Relaxed structures from a DFT study of one Sn atom on free-standing monolayer 1H-WS2 with a vacancy of one W and three of its S neighbours (cut from the upper face)

They can include metastable forms and reference structures, such as a clean host or a free molecule. Learned potentials proposed many of the starting structures, and made any amorphous part.

A slab (S51SnW26), relaxed in r2SCAN+rVV10:
78
Lattice="14.2655 8.2362 0 -14.2655 8.2362 0 0 0 17" pbc="T T F"
S -1.581 15.499 6.521
S -3.137 1.821 6.615
S -1.592 4.582 6.631
S 9.479 7.325 6.604
S -3.197 12.762 6.606
S 0.092 12.885 6.63
S -7.929 4.596 6.735
S -4.755 4.569 6.713
S 1.617 4.559 6.662
S 4.745 4.569 6.695
S 7.892 4.557 6.659
S -9.574 7.325 6.73
S -6.356 7.313 6.717
S -3.176 7.326 6.691
S 0.006 7.333 6.675
S 3.178 7.337 6.686
S 6.337 7.335 6.684
S -11.117 10.006 6.681
S -4.765 10.049 6.689
S -7.946 10.058 6.704
S -1.571 10.082 6.669
S 1.589 10.092 6.681
S 4.773 10.089 6.699
S 7.947 10.092 6.698
S 3.197 12.863 6.683
S 0.047 1.453 7.216
W -1.533 2.768 8.138
W 11.132 8.168 8.077
W -1.626 13.775 8.052
W -4.696 2.719 8.244
W 1.617 2.77 8.213
W 0.005 5.477 8.22
W 6.338 5.496 8.239
W 9.506 5.496 8.179
W -1.582 8.25 8.239
W 7.945 8.241 8.233
W 1.589 8.254 8.241
W -6.345 10.982 8.248
W -3.166 10.984 8.231
W -0.005 11.032 8.219
W 3.175 11.006 8.247
W 4.734 2.744 8.265
W -9.533 5.51 8.293
W -6.331 5.49 8.286
W -3.151 5.491 8.253
W 3.17 5.508 8.256
W -7.944 8.236 8.273
W -4.757 8.235 8.265
W -11.138 8.267 8.301
W 4.76 8.25 8.254
W 6.357 10.989 8.278
W 1.631 13.751 8.264
S 1.147 15.74 9.267
S 9.589 7.309 9.735
S 11.289 9.936 9.733
S -3.155 12.882 9.726
S 3.093 1.853 9.849
S -4.712 4.547 9.82
S -1.542 4.524 9.779
S -7.924 4.582 9.847
S 1.562 4.571 9.803
S 4.756 4.588 9.815
S 7.942 4.594 9.785
S -6.343 7.328 9.84
S -3.152 7.322 9.816
S 0.003 7.316 9.787
S 3.167 7.34 9.815
S 6.361 7.328 9.804
S -9.57 7.372 9.847
S -7.934 10.08 9.82
S -4.747 10.083 9.811
S -1.57 10.095 9.792
S 1.563 10.1 9.791
S 4.755 10.077 9.822
S 7.978 10.057 9.812
S 3.123 12.823 9.839
S -0.062 12.953 9.761
Sn -1.439 15.433 10.479

A slab (S51SnW26), relaxed in r2SCAN+rVV10:
78
Lattice="14.2655 8.2362 0 -14.2655 8.2362 0 0 0 17" pbc="T T F"
S -1.595 4.53 6.747
S 1.592 4.567 6.731
S -9.523 7.299 6.704
S -6.334 7.327 6.748
S 9.543 7.351 6.746
S -11.134 9.991 6.725
S -7.939 10.08 6.747
S 1.565 10.072 6.747
S 4.753 10.058 6.748
S -3.159 12.81 6.732
S 3.182 12.834 6.704
S 0.046 12.883 6.726
S -3.167 1.828 6.777
S -7.932 4.579 6.762
S -4.757 4.581 6.76
S 4.739 4.568 6.757
S 7.923 4.585 6.756
S -3.169 7.318 6.762
S -0.01 7.318 6.756
S 3.163 7.314 6.761
S 6.343 7.321 6.762
S -4.753 10.075 6.76
S -1.587 10.084 6.757
S 7.919 10.065 6.76
S 0.02 1.658 6.89
S -1.427 15.625 6.889
W 1.502 2.752 8.226
W -1.632 13.795 8.228
W -1.568 2.709 8.314
W 4.717 2.734 8.305
W -4.779 2.759 8.324
W -9.538 5.507 8.304
W -6.344 5.501 8.318
W -3.162 5.48 8.325
W -0.014 5.465 8.307
W 3.156 5.478 8.326
W 6.33 5.488 8.319
W 9.526 5.516 8.307
W -11.059 8.187 8.294
W -7.936 8.238 8.293
W -4.755 8.242 8.321
W -1.588 8.246 8.319
W 1.576 8.239 8.316
W 4.749 8.233 8.321
W 7.938 8.234 8.325
W 11.133 8.238 8.314
W -6.347 10.987 8.316
W -3.166 11 8.326
W -0.01 11.02 8.305
W 3.163 10.99 8.293
W 6.329 10.98 8.319
W 1.646 13.721 8.295
S -13.059 7.54 9.189
S 3.038 1.801 9.823
S -0.041 12.941 9.824
S -3.206 1.849 9.897
S -1.559 4.528 9.885
S 1.532 4.522 9.861
S -7.946 4.588 9.872
S -4.765 4.59 9.886
S 4.739 4.554 9.88
S 7.933 4.587 9.871
S -9.537 7.348 9.87
S -6.353 7.335 9.875
S -3.166 7.321 9.884
S -0.007 7.308 9.871
S 3.156 7.316 9.883
S 6.342 7.316 9.884
S 9.564 7.321 9.885
S -7.953 10.069 9.862
S -4.758 10.08 9.883
S -1.575 10.09 9.881
S 1.569 10.089 9.862
S 4.736 10.07 9.875
S 7.907 10.067 9.886
S 3.133 12.821 9.87
S -3.15 12.883 9.861
Sn 13.432 8.709 10.296

A slab (S51SnW26), relaxed in r2SCAN+rVV10:
78
Lattice="14.2655 8.2362 0 -14.2655 8.2362 0 0 0 17" pbc="T T F"
Sn -13.144 7.588 6.521
S -3.178 1.835 7.22
S -4.766 4.571 7.338
S -1.592 4.561 7.269
S 1.634 4.588 7.288
S 4.756 4.568 7.337
S -6.362 7.311 7.346
S -3.178 7.314 7.328
S 0.005 7.328 7.319
S 3.184 7.337 7.335
S 6.342 7.331 7.328
S 9.519 7.334 7.27
S -11.114 9.996 7.322
S -4.763 10.047 7.335
S -7.94 10.062 7.335
S -1.578 10.069 7.337
S 1.582 10.081 7.335
S 4.753 10.089 7.346
S 7.923 10.078 7.338
S -6.344 12.803 7.319
S -3.157 12.763 7.288
S 0.051 12.863 7.322
S -7.946 4.588 7.36
S -9.579 7.314 7.362
S 3.142 12.874 7.362
S 0.125 1.576 7.69
S -1.303 15.575 7.691
W -1.582 2.717 8.76
W 1.622 2.812 8.841
W 11.121 8.248 8.76
W -1.624 13.661 8.841
W -4.721 2.725 8.874
W 4.74 2.736 8.897
W -9.541 5.508 8.923
W -6.346 5.485 8.911
W -3.156 5.474 8.881
W 0.013 5.467 8.853
W 3.175 5.504 8.899
W 6.345 5.496 8.886
W -11.175 8.219 8.944
W -7.953 8.238 8.901
W -4.762 8.222 8.902
W -1.587 8.229 8.885
W 1.589 8.243 8.891
W 4.763 8.249 8.902
W 7.946 8.232 8.881
W -6.345 10.975 8.891
W -3.18 10.97 8.899
W 0.001 10.999 8.896
W 3.154 11.004 8.901
W 6.342 10.989 8.911
W -4.728 13.727 8.853
W 1.56 13.804 8.943
S -12.931 7.465 10.307
S -3.015 1.741 10.382
S -4.729 4.548 10.45
S -1.541 4.486 10.392
S 7.946 4.59 10.431
S -0.002 7.295 10.431
S 9.61 7.328 10.392
S 3.084 1.846 10.465
S -7.933 4.58 10.479
S 1.559 4.579 10.452
S 4.763 4.574 10.454
S -6.356 7.32 10.467
S -3.161 7.297 10.453
S 3.173 7.332 10.463
S 6.365 7.325 10.453
S -9.566 7.358 10.473
S -7.941 10.073 10.459
S -4.764 10.057 10.462
S -1.58 10.061 10.453
S 1.571 10.077 10.458
S 4.748 10.08 10.467
S 7.962 10.057 10.45
S -3.186 12.832 10.452
S 3.109 12.841 10.473
S -0.056 12.878 10.465

A slab (S51SnW26), relaxed in r2SCAN+rVV10:
78
Lattice="14.2655 8.2362 0 -14.2655 8.2362 0 0 0 17" pbc="T T F"
Sn -1.016 1.064 6.121
S -1.744 15.441 7.28
S 9.4 7.307 7.548
S -1.582 4.588 7.62
S 11.103 10.036 7.568
S -3.183 12.747 7.57
S -6.397 12.776 7.627
S 0.061 12.886 7.634
S 1.613 4.541 7.686
S -7.948 4.596 7.735
S -4.769 4.582 7.692
S 4.73 4.563 7.701
S -9.572 7.315 7.742
S -6.361 7.31 7.709
S -3.177 7.323 7.681
S 0.011 7.325 7.682
S 3.171 7.329 7.699
S 6.31 7.332 7.674
S -11.123 9.995 7.706
S -7.953 10.046 7.698
S -4.769 10.041 7.667
S -1.566 10.072 7.657
S 1.598 10.085 7.683
S 4.757 10.089 7.705
S 7.915 10.096 7.68
S 3.168 12.869 7.711
S 0.088 1.38 8.412
W 11.089 8.091 8.984
W -1.543 2.787 9.134
W -4.769 13.715 9.123
W -1.662 13.781 9.06
W -4.718 2.725 9.211
W -3.159 5.482 9.239
W 0.003 5.471 9.23
W 6.335 5.492 9.228
W -1.584 8.246 9.231
W 7.932 8.238 9.206
W -6.346 10.975 9.228
W -3.171 10.986 9.2
W -0.001 11.024 9.211
W 4.743 2.738 9.272
W 1.652 2.788 9.282
W -6.336 5.487 9.277
W 3.165 5.502 9.273
W -7.936 8.23 9.275
W -4.758 8.233 9.252
W 4.755 8.249 9.259
W -11.11 8.252 9.338
W 1.585 8.254 9.25
W 3.167 11.004 9.259
W 6.348 10.986 9.272
W 4.725 13.742 9.304
W 1.595 13.769 9.284
S 1.199 15.757 10.305
S 11.278 9.872 10.645
S 9.62 7.291 10.682
S -3.159 12.902 10.697
S -0.131 12.95 10.716
S -4.716 4.531 10.804
S -1.561 4.511 10.778
S -7.923 4.574 10.848
S 1.554 4.592 10.844
S 4.769 4.587 10.819
S 7.956 4.592 10.755
S -6.332 7.322 10.835
S -3.158 7.316 10.802
S -0.008 7.318 10.791
S 3.167 7.341 10.825
S 6.371 7.324 10.796
S -7.916 10.078 10.818
S -4.741 10.089 10.791
S -1.579 10.1 10.777
S 1.555 10.103 10.802
S 4.754 10.077 10.829
S 7.985 10.052 10.794
S 3.098 12.828 10.848
S 3.133 1.851 10.879
S -9.54 7.356 10.87

A slab (S51SnW26), relaxed in r2SCAN+rVV10:
78
Lattice="14.2655 8.2362 0 -14.2655 8.2362 0 0 0 17" pbc="T T F"
S 12.466 7.223 6.73
S -3.165 1.831 6.99
S -1.565 4.504 7.025
S 1.618 4.576 7.03
S 7.886 4.56 7.026
S 9.415 7.33 6.958
S -4.762 10.037 7.048
S -1.571 10.075 7.043
S -3.198 12.759 6.954
S 0.069 12.898 7.037
S -7.956 4.596 7.116
S -4.762 4.566 7.075
S 4.741 4.577 7.064
S -9.561 7.306 7.11
S -6.351 7.306 7.082
S -3.163 7.289 7.06
S 0.006 7.32 7.054
S 3.163 7.343 7.076
S 6.302 7.347 7.062
S -11.078 9.981 7.097
S -7.936 10.057 7.065
S 1.582 10.103 7.073
S 4.727 10.117 7.096
S 7.905 10.092 7.07
S 3.124 12.933 7.12
S 0.173 1.578 7.19
W 11.045 8.172 8.439
W -1.506 2.668 8.537
W 9.505 5.494 8.54
W -1.659 13.734 8.464
W 1.6 2.801 8.573
W 4.764 2.758 8.636
W -3.138 5.442 8.618
W 0.008 5.455 8.599
W 3.161 5.498 8.637
W 6.33 5.503 8.611
W -7.93 8.236 8.645
W -4.745 8.219 8.625
W -1.583 8.234 8.609
W 7.913 8.24 8.611
W 1.575 8.254 8.629
W 4.737 8.263 8.642
W -6.339 10.976 8.609
W -3.175 10.985 8.591
W -0.012 11.025 8.611
W 9.527 10.962 8.613
W -9.537 5.521 8.693
W -6.336 5.485 8.654
W -11.06 8.223 8.734
W 3.135 11.041 8.655
W 6.331 10.996 8.658
W 1.566 13.859 8.688
Sn 13.819 7.993 8.86
S 7.945 4.592 10.146
S 9.567 7.305 10.109
S 11.194 9.961 10.097
S -3.169 12.872 10.103
S -0.101 12.926 10.142
S 3.122 1.901 10.193
S -4.72 4.542 10.19
S -1.524 4.451 10.151
S -7.922 4.58 10.232
S 1.55 4.563 10.19
S 4.763 4.592 10.192
S -6.323 7.324 10.203
S -3.146 7.288 10.175
S -0.012 7.301 10.167
S 3.153 7.335 10.198
S 6.34 7.331 10.185
S -7.915 10.084 10.192
S -4.743 10.072 10.17
S -1.59 10.084 10.165
S 1.544 10.101 10.189
S 4.726 10.096 10.211
S 7.949 10.057 10.192
S 3.082 12.872 10.241
S -9.484 7.358 10.262
S -12.692 7.509 10.27

A slab (S51SnW26), relaxed in r2SCAN+rVV10:
78
Lattice="14.2655 8.2362 0 -14.2655 8.2362 0 0 0 17" pbc="T T F"
S -0.025 1.895 6.83
S 12.611 7.31 6.83
S -3.158 1.824 6.86
S -1.618 4.694 6.899
S 9.391 7.291 6.899
S 3.167 1.834 6.974
S -7.918 4.571 7.036
S -4.762 4.572 7.014
S 1.608 4.585 6.958
S 4.746 4.563 7.038
S -12.724 7.346 6.961
S -9.492 7.327 6.98
S 3.166 7.325 7.05
S 6.304 7.318 7.038
S -3.186 7.354 7.038
S 0.003 7.369 7.016
S -7.938 10.06 7.04
S -4.762 10.068 7.049
S -1.579 10.08 7.037
S 1.585 10.08 7.04
S 7.925 10.074 7.014
S -6.38 12.786 7.016
S -3.167 12.787 6.958
S -0.005 12.812 6.973
S 3.174 12.792 6.98
S -6.342 7.324 7.052
S 4.751 10.065 7.053
W -1.486 2.84 8.307
W 11.063 8.104 8.307
W -4.691 2.709 8.525
W 1.51 2.746 8.456
W 0 5.488 8.523
W 9.513 5.492 8.522
W -11.116 8.204 8.473
W -1.624 13.791 8.455
W 1.602 13.76 8.473
W -9.535 5.505 8.568
W -6.332 5.482 8.599
W -3.166 5.489 8.566
W 3.147 5.471 8.592
W 6.326 5.487 8.598
W -7.949 8.231 8.604
W -4.76 8.245 8.616
W 4.745 8.236 8.617
W 7.929 8.233 8.566
W -1.589 8.25 8.597
W 1.581 8.251 8.603
W -9.533 10.966 8.589
W -6.355 10.978 8.603
W -3.164 11.011 8.591
W 0.002 11.008 8.588
W 3.162 11.004 8.604
W 6.352 10.978 8.6
Sn 0.281 16.308 9.205
S -2.892 1.67 9.906
S 3.027 1.779 10.076
S -4.713 4.516 10.126
S -1.537 4.492 10.053
S 1.512 4.494 10.1
S -7.939 4.584 10.148
S 7.945 4.594 10.136
S -9.607 7.326 10.124
S -0.006 7.294 10.136
S 9.608 7.32 10.053
S 7.998 10.059 10.126
S -3.137 12.915 10.1
S 3.117 12.893 10.123
S -0.028 12.96 10.075
S 4.731 4.554 10.159
S -6.354 7.312 10.17
S -3.164 7.305 10.157
S 3.15 7.302 10.169
S 6.357 7.323 10.158
S -7.955 10.06 10.168
S -4.749 10.093 10.168
S -1.579 10.098 10.158
S 1.575 10.096 10.168
S 4.756 10.082 10.17
